Relaxed structures: amorphous Al80Si14Zr6 oxide

A learned potential made each cell by melting and quenching, and DFT then relaxed it at 0 K.

A cell of the glass, with its volume free (Al30O59Si5Zr2), relaxed in r2SCAN+rVV10:
96
Lattice="10.1226 0 0 0 10.1226 0 0 0 10.1226" pbc="T T T"
Si 2.146 0.45 0.115
O 1.357 7.574 0.129
Al 4.355 1.975 0.327
O 6.807 9.755 0.259
O 2.267 1.975 0.639
O 4.735 5.503 0.627
O 8.759 1.425 0.88
Al 1.063 3.206 1.109
Al 7.389 7.722 1.189
O 2.247 4.535 1.343
O 5.57 7.773 1.432
Zr 6.257 4.296 1.547
O 2.155 9.632 1.527
Si 1.298 8.147 1.597
O 4.686 3.083 1.764
O 4.59 0.583 1.921
O 7.985 6.203 1.871
Al 6.229 10.002 1.963
O 9.991 8.476 2.156
O 8.157 3.741 2.471
O 7.573 8.959 2.47
O 6.797 1.496 2.626
Al 8.648 1.937 2.574
O 0.386 2.539 2.586
O 2.2 7.27 2.614
O 0.202 5.421 2.728
Al 1.955 5.505 2.833
Si 8.77 5.222 2.914
Al 3.193 10.081 3.022
O 5.896 5.445 3.092
Al 5.215 7.153 3.087
Al 4.953 2.014 3.239
O 3.081 1.669 3.532
Al 9.017 8.99 3.491
O 4.299 8.752 3.591
O 9.128 0.619 3.798
Al 1.614 2.562 3.856
O 3.865 6.224 3.972
O 2.135 4.224 4.081
O 6.443 7.789 4.301
O 5.54 3.294 4.424
O 2.093 9.427 4.401
O 8.355 5.353 4.512
Al 2.965 7.771 4.557
O 5.309 0.961 4.721
Al 4.99 4.953 4.695
O 9.105 7.869 4.896
O 1.713 6.721 5.247
O 0.915 1.883 5.293
Al 7.487 6.809 5.352
Zr 5.582 9.27 5.407
Al 9.207 1.196 5.488
O 8.273 2.78 5.462
Al 6.472 2.181 5.556
Al 2.079 5.003 5.67
Al 1.665 0.324 5.802
O 6 5.82 5.852
O 7.499 0.47 5.963
Al 0.088 6.866 5.986
O 4.127 7.949 6.04
Al 8.853 4.405 6.092
O 3.692 4.538 6.202
O 0.422 4.925 6.231
O 0.025 0.017 6.492
O 8.541 6.25 6.749
O 6.758 7.979 6.942
Al 5.162 6.929 7.106
O 2.703 10.089 7.101
O 5.941 2.99 7.157
O 5.525 0.003 7.43
O 0.699 7.647 7.536
Al 7.291 9.853 7.596
Al 4.584 4.094 7.664
O 8.574 3.819 7.806
Al 0.21 9.309 8.008
Al 4.012 9.576 8.107
Al 8.111 7.194 8.226
O 5.237 5.619 8.293
O 8.639 8.893 8.347
O 7.864 1.257 8.5
Al 7.083 2.942 8.496
O 4.452 7.941 8.644
O 2.343 5.435 8.756
Al 1.071 6.561 8.904
O 9.433 6.064 9.11
O 3.998 3.323 9.196
O 0.934 0.03 9.335
Si 9 4.498 9.264
O 3.669 0.411 9.595
O 7.067 7.123 9.642
O 7.474 4.235 9.839
Al 5.282 6.902 9.81
O 6.195 2.108 9.997
O 0.021 3.7 9.981
Al 3.287 4.754 10.044
Si 7.519 1.042 10.104

A cell of the glass, with its volume free (Al30O61Si6Zr2), relaxed in r2SCAN+rVV10:
99
Lattice="10.3233 0 0 0 10.3233 0 0 0 10.3233" pbc="T T T"
O 6.097 1.564 0.149
Al 4.87 5.451 0.28
O 1.319 7.697 0.34
O 2.821 9.966 0.401
Al 4.477 0.456 0.47
O 8.696 6.077 0.516
O 7.713 3.511 0.61
Al 9.943 7.496 0.895
O 9.413 1.56 0.978
Al 5.263 3.012 1.055
Al 7.618 1.798 1.172
O 3.82 1.914 1.306
O 10.217 4.187 1.331
Si 8.627 4.634 1.325
Al 6.727 9.028 1.548
Al 0.498 2.444 1.595
Al 1.657 9.328 1.58
O 5.392 4.681 1.814
O 10.222 9.058 1.78
O 5.077 9.671 1.755
O 7.644 0.153 1.988
O 1.922 3.309 2.29
O 1.383 0.729 2.369
Al 1.198 4.929 2.389
O 6.335 2.459 2.522
O 2.534 5.991 2.537
O 10.206 6.519 2.475
O 7.187 7.854 2.685
O 8.085 4.793 2.844
Zr 9.515 0.244 2.924
Al 2.718 1.861 2.905
O 2.649 8.75 2.969
O 9.787 2.247 3.258
Al 6.461 4.355 3.291
Al 4.181 9.578 3.281
O 4.126 0.993 3.728
Al 2.434 7.161 3.757
Al 5.787 1.703 4.053
O 0.422 4.783 4.11
Si 10.017 6.273 4.073
Al 6.366 7.503 4.122
O 5.888 5.815 4.278
O 4.881 8.48 4.415
O 3.674 3.962 4.472
Al 0.117 3.077 4.622
O 1.757 2.277 4.71
O 0.835 7.357 4.668
O 9.806 9.854 4.675
O 6.705 0.485 4.89
O 6.256 3.227 4.851
O 8.769 6.47 5.038
Al 4.48 5.307 5.192
O 3.336 6.639 5.232
Si 2.857 3.11 5.576
O 7.062 8.264 5.615
Al 0.501 8.882 5.647
O 9.419 3.072 5.976
O 2.128 9.325 6.007
Si 6.537 9.766 6.099
O 3.961 2.196 6.284
Al 8.441 7.43 6.447
Zr 3.639 8.218 6.502
Al 6.192 3.333 6.62
O 2.07 4.117 6.571
O 4.935 9.929 6.593
O 5.156 4.822 6.783
O 9.721 8.502 7
O 7.535 4.267 7.336
Si 9.136 3.807 7.376
Al 4.445 1.096 7.528
O 10.152 5.12 7.511
O 7.386 9.898 7.481
O 6.035 1.914 7.704
O 5.14 7.365 7.725
Si 1.448 5.024 7.783
Al 6.219 5.814 7.824
O 2.064 6.546 7.83
O 7.702 6.809 7.865
O 3.029 8.797 8.528
Al 9.198 9.441 8.509
O 9.458 2.835 8.579
O 3.177 1.433 8.731
O 0.443 0.039 8.781
Al 6.754 0.728 8.856
Al 2.158 10.319 9.127
O 1.884 4.374 9.173
O 5.16 10.098 9.185
Al 4.989 8.261 9.28
O 8.394 0.515 9.384
Al 2.421 7.293 9.401
Al 9.946 1.519 9.566
O 6.288 5.719 9.583
Al 7.69 6.975 9.673
O 9.072 8.167 9.736
Al 2.713 2.946 9.79
O 4.279 3.84 10.057
O 3.998 6.953 10.159
O 1.25 2.055 10.282
O 6.511 8.227 10.282

A cell of the glass, with its volume free (Al30O61Si5Zr3), relaxed in r2SCAN+rVV10:
99
Lattice="10.3791 0 0 0 10.3791 0 0 0 10.3791" pbc="T T T"
O 9.426 8.103 0.013
O 0.579 5.771 0.096
O 2.065 8.133 0.14
Si 8.863 9.544 0.361
O 5.097 0.292 0.623
O 10.046 0.185 0.81
Zr 2.771 4.99 0.767
O 9.617 3.421 1.135
O 3.563 3.123 1.225
O 4.938 5.337 1.166
Al 3.648 1.258 1.324
Al 6.708 5.42 1.326
Al 8.046 2.634 1.411
O 7.721 9.431 1.563
Al 5.863 9.479 1.69
Al 2.708 8.461 1.797
O 6.794 3.762 1.916
O 4.552 8.312 1.898
O 2.446 10.337 1.955
Al 0.673 0.28 2.245
Al 4.999 3.56 2.219
O 3.001 6.54 2.222
O 1.344 4.794 2.418
O 6.702 6.722 2.506
Al 0.199 3.531 2.605
Al 4.773 6.58 2.653
O 8.146 1.545 2.801
O 4.863 1.867 2.798
O 1.301 8.069 2.945
O 0.808 1.916 2.96
O 6.205 10.023 3.336
Al 8.078 10.082 3.328
Al 1.559 6.312 3.364
O 9.908 9.875 3.407
O 4.842 4.753 3.537
O 9.252 3.795 3.742
Al 5.96 1.267 4.066
O 10.213 6.432 4.197
Al 6.948 7.254 4.197
Al 10.345 8.304 4.184
O 5.189 7.158 4.445
Al 8.473 2.29 4.477
O 8.193 8.487 4.539
Al 1.186 2.031 4.72
O 6.715 2.94 4.788
O 1.83 3.606 4.833
Al 5.995 4.578 4.84
Al 9.174 5.163 4.847
O 2.658 6.31 4.829
O 7.43 5.679 4.933
O 7.673 0.681 4.979
O 2.278 0.851 5.202
O 4.934 1.227 5.534
O 9.97 1.859 5.481
Al 2.873 4.718 5.548
Al 3.804 7.514 5.49
O 3.752 9.195 5.521
O 0.856 8.508 5.686
Si 3.589 0.323 5.883
O 4.677 4.483 6.104
O 9.313 4.178 6.301
Zr 7.889 9.713 6.513
O 6.284 8.746 6.814
Zr 5.363 2.612 7.148
Al 9.892 2.545 7.16
O 2.436 4.908 7.234
O 3.921 7.116 7.228
Si 0.523 8.657 7.233
O 9.295 8.693 7.327
O 3.606 0.758 7.502
O 8.493 1.372 7.611
O 6.901 3.621 7.597
O 1.256 2.281 7.695
Al 8.37 4.568 7.726
Al 4.177 5.371 7.919
O 8.373 6.257 8.004
O 1.089 9.959 7.973
Al 5.448 7.907 8.105
Al 2.262 3.592 8.335
O 5.821 6.047 8.299
O 1.163 7.497 8.25
Al 2.047 0.87 8.428
O 6.015 1.001 8.442
O 4.079 3.49 8.428
O 9.542 3.632 8.662
Al 2.881 7.667 8.937
O 4.19 8.899 8.924
Si 7.595 1.208 8.994
Si 7.234 6.515 9.114
Al 4.534 0.22 9.286
O 3.332 6.004 9.435
O 8.082 10.128 9.442
O 6.656 7.967 9.473
O 3.019 1.03 9.882
O 1.633 3.637 9.942
Al 0.523 7.396 9.986
Al 10.329 4.195 10.106
O 7.572 2.201 10.205
O 7.673 5.535 10.316

A cell of the glass, with its volume free (Al30O59Si5Zr2), relaxed in r2SCAN+rVV10:
96
Lattice="10.2698 0 0 0 10.2698 0 0 0 10.2698" pbc="T T T"
O 5.574 2.209 0.067
Al 4.053 6.269 0.053
O 2.823 2.102 0.249
O 1.661 9.137 0.2
Al 0.229 10.174 0.351
O 8.818 0.867 0.498
O 5.677 6.919 0.469
O 4.343 4.633 0.558
O 6.839 4.398 0.679
Al 0.917 7.444 0.829
O 2.822 7.12 0.932
O 9.702 8.59 0.93
O 4.335 9.838 0.903
Al 2.887 3.729 0.967
Al 2.9 8.899 1.399
Al 0.19 2.768 1.524
Al 5.6 3.366 1.512
O 7.018 9.742 1.596
O 0.943 1.116 1.723
Al 7.869 1.084 1.978
O 1.414 3.972 2.002
Al 8.488 8.819 2.128
Zr 5.611 8.477 2.204
O 4.076 3.207 2.429
O 0.729 6.654 2.528
O 6.666 2.302 2.606
O 9.11 2.537 2.576
O 7.586 7.409 2.65
O 1.417 9.2 2.696
O 3.74 8.497 2.973
Si 1.555 0.51 3.145
O 8.752 10.208 3.229
O 5.432 6.402 3.42
O 7.536 4.786 3.514
Al 1.352 5.011 3.483
O 3.138 0.848 3.569
Al 7.899 3.136 3.667
Si 7.056 6.266 3.693
Al 1.525 7.713 3.818
Al 3.552 2.577 3.952
O 2.556 6.234 4.14
O 5.765 9.22 4.163
O 0.726 1.16 4.338
O 2.244 3.619 4.481
Al 9.339 0.793 4.646
Al 3.931 9.451 4.602
Al 4.183 6.363 4.695
O 0.106 4.778 4.816
O 2.229 9 4.934
O 8.325 2.174 5.139
O 7.342 6.824 5.188
O 4.706 2.61 5.3
O 0.329 7.551 5.308
O 4.45 7.84 5.691
Al 6.336 8.32 5.705
Al 1.269 3.688 6.004
O 9.765 10.013 6.039
O 4.716 5.416 6.103
Al 10.261 6.017 6.056
Al 0.964 9.022 6.113
O 3.969 0.155 6.247
Al 5.49 3.871 6.26
O 7.234 4.19 6.332
O 7.271 9.614 6.317
Al 4.046 1.854 6.892
Al 8.441 2.81 6.91
O 2.47 2.675 6.978
O 1.39 5.35 6.956
Al 7.291 5.885 6.982
O 10.217 3.038 7.072
Si 8.564 9.843 7.199
O 9.018 6.161 7.327
O 6.352 7.323 7.301
Al 4.618 7.087 7.431
O 1.875 9.211 7.548
O 5.232 2.921 7.735
Si 3.39 9.692 7.677
O 8.421 1.076 7.763
O 9.104 8.759 8.238
O 4.382 8.639 8.275
O 3.595 0.856 8.52
Al 1.861 5.701 8.606
O 3.552 6.261 8.603
O 7.932 3.114 8.681
O 6.363 5.235 8.673
Zr 1.559 2.443 8.833
Al 9.29 7.144 8.833
O 0.403 0.834 9.089
Al 6.278 3.415 9.139
Al 9.054 1.847 9.316
O 0.635 6.71 9.443
O 2.088 4.3 9.601
O 8.203 6.593 10.041
O 10.185 3.035 10.096
Al 4.215 1.057 10.229
Si 6.827 5.84 10.164

A cell of the glass, with its volume free (Al30O59Si5Zr2), relaxed in r2SCAN+rVV10:
96
Lattice="10.3478 0 0 0 10.3478 0 0 0 10.3478" pbc="T T T"
O 6.875 9.798 0.042
O 0.841 0.296 0.058
O 4.356 10.291 0.138
O 7.316 7.144 0.188
O 10.048 6.177 0.938
O 9.013 1.146 0.993
Si 3.209 5.302 0.951
O 4.734 6.107 0.95
O 3.07 1.675 1.054
O 9.152 8.658 1.056
O 0.602 3.198 1.192
O 2.284 6.542 1.205
O 5.952 1.833 1.25
Al 9.687 4.47 1.267
Al 7.368 8.666 1.268
Si 4.582 1.018 1.372
Al 10.156 10.099 1.531
Al 7.453 1.054 1.768
Al 2.136 2.884 1.972
Al 0.849 7.063 2.03
O 3.286 4.296 2.275
O 6.487 4.98 2.268
Si 5.616 6.268 2.428
O 6.166 7.777 2.436
O 1.012 8.81 2.364
O 7.317 9.865 2.623
O 8.864 4.42 2.769
O 4.466 0.394 2.862
O 10.274 0.511 3.211
Al 7.274 3.806 3.289
O 7.747 1.996 3.423
O 0.449 6.212 3.472
O 2.494 2.338 3.64
O 4.706 6.038 3.779
O 5.546 3.135 3.866
Al 4.186 4.257 3.871
Al 6.603 8.896 3.972
Al 0.836 9.489 4.008
Al 3.31 0.855 4.088
Al 9.451 1.75 4.169
O 0.128 3.178 4.253
Zr 9.765 5.15 4.643
O 7.739 7.709 4.606
Al 6.034 1.62 4.693
O 5.069 8.558 4.915
O 2.166 10.194 4.886
O 7.818 4.291 4.952
Al 1.669 3.278 5.145
O 3.059 4.377 5.138
Al 4.081 7.158 5.143
O 10.073 8.866 5.09
O 2.407 6.996 5.178
O 6.676 10.334 5.151
O 4.407 1.063 5.451
Si 8.847 8.094 5.704
O 9.332 1.409 5.924
O 0.812 4.685 6.11
O 6.751 2.194 6.208
Al 5.073 9.866 6.179
Si 7.091 3.777 6.306
O 5.719 4.569 6.306
O 9.446 6.667 6.282
O 1.675 2.063 6.386
Al 2.308 5.66 6.378
Al 2.425 0.456 6.774
O 4.211 6.688 6.949
O 8.27 8.966 6.949
O 3.543 9.396 7.009
Zr 7.834 0.529 7.131
Al 0.136 1.719 7.355
O 0.844 0.048 7.526
O 8.09 3.852 7.533
Al 4.789 5.126 7.599
O 3.188 4.418 7.674
O 5.911 10.251 7.748
O 1.732 6.782 7.781
Al 10.299 6.713 7.851
Al 3.208 7.953 8.056
O 9.061 1.276 8.554
O 2.975 1.482 8.578
Al 2.42 3.212 8.722
O 0.655 2.81 8.768
O 6.081 5.235 8.929
O 9.058 5.962 8.884
Al 7.924 4.656 9.02
O 10.033 8.128 8.95
Al 0.702 9.49 8.99
O 4.854 7.938 9.129
O 2.385 9.049 9.269
Al 5.542 9.596 9.342
Al 5.779 6.668 9.895
Al 2.681 0.401 9.958
Al 9.794 2.189 10.055
O 2.919 4.225 10.166
Al 9.112 7.24 10.211
O 8.687 3.702 10.311

A cell of the glass, with its volume free (Al30O61Si6Zr2), relaxed in r2SCAN+rVV10:
99
Lattice="10.1458 0 0 0 10.1458 0 0 0 10.1458" pbc="T T T"
O 5.146 3.791 0.061
O 4.906 6.883 0.076
O 7.857 3.88 0.239
Al 5.91 0.808 0.33
O 7.406 7.793 0.467
Al 9.275 7.45 0.805
O 1.102 7.273 0.929
Al 4.264 8.305 0.945
Al 0.686 2.085 1.129
O 2.46 2.646 1.07
O 0.346 3.947 1.075
O 5.593 9.473 1.241
O 1.066 0.201 1.343
Al 6.346 3.812 1.362
O 6.484 2.02 1.461
Al 8.97 4.689 1.456
O 9.064 1.525 1.681
O 8.898 8.695 2.11
Al 7.119 8.864 2.104
O 5.748 5.193 2.292
O 9.067 6.24 2.277
Al 9.783 10.143 2.349
Al 2.022 6.805 2.393
O 3.497 7.829 2.434
Si 2.395 3.499 2.525
O 2.284 5.101 2.551
O 7.84 3.808 2.671
Al 7.707 1.914 2.865
O 6.119 7.76 3.048
O 3.872 3.104 3.106
O 1.256 2.551 3.223
O 7.338 0.121 3.291
Si 6.012 6.173 3.514
O 1.011 7.468 3.683
Al 9.541 6.65 3.931
O 0.189 0.048 4.028
Al 4.467 8.278 3.961
O 6.04 2.07 4.091
O 8.824 2.253 4.258
O 4.624 6.511 4.404
Si 4.686 2.883 4.451
Al 8.215 4.027 4.482
O 7.251 5.788 4.491
Al 1.371 8.986 4.52
O 3.083 9.358 4.493
Al 0.392 1.857 4.681
O 9.664 5.06 4.699
Al 6.562 0.476 4.854
O 8.862 7.785 5.163
O 5.461 9.261 5.206
O 4.65 4.194 5.416
O 3.956 1.958 5.585
Al 3.199 0.413 5.828
O 1.544 0.919 5.894
O 7.294 3.638 5.901
O 0.362 3.021 6.064
Al 4.651 5.895 6.129
O 1.591 5.759 6.196
O 1.106 8.396 6.229
Al 7.77 6.816 6.301
O 7.195 0.965 6.385
Al 0.137 4.756 6.431
O 6.037 6.975 6.525
Al 9.52 8.899 6.454
O 3.589 7.384 6.629
Si 1.98 7.121 6.925
Al 5.117 8.515 6.922
Si 7.084 2.488 6.987
Al 4.188 3.277 7.045
O 8.744 5.567 7.132
O 3.978 9.901 7.259
O 9.533 0.258 7.406
O 8.259 8.225 7.518
O 4.333 5.005 7.646
O 5.635 2.582 7.669
Zr 0.818 1.93 7.768
O 2.901 2.611 8.142
O 8.148 2.941 8.195
O 0.48 4.224 8.231
O 1.587 7.088 8.478
O 5.842 8.573 8.572
O 1.685 0.267 8.747
Al 8.235 4.861 8.727
Al 8.537 9.578 8.681
Al 3.405 0.137 8.863
O 6.638 5.81 8.928
Al 4.692 5.28 9.359
Si 6.352 7.327 9.478
O 7.482 0.616 9.578
O 10.1 1.933 9.624
Zr 1.151 5.429 9.654
O 4.372 1.252 9.81
O 3.005 4.786 9.827
O 9.71 8.809 9.755
Al 8.382 2.172 9.887
Al 3.583 2.937 9.859
O 9.2 5.889 9.946
O 3.111 8.959 10.021
Al 1.29 9.186 10.081
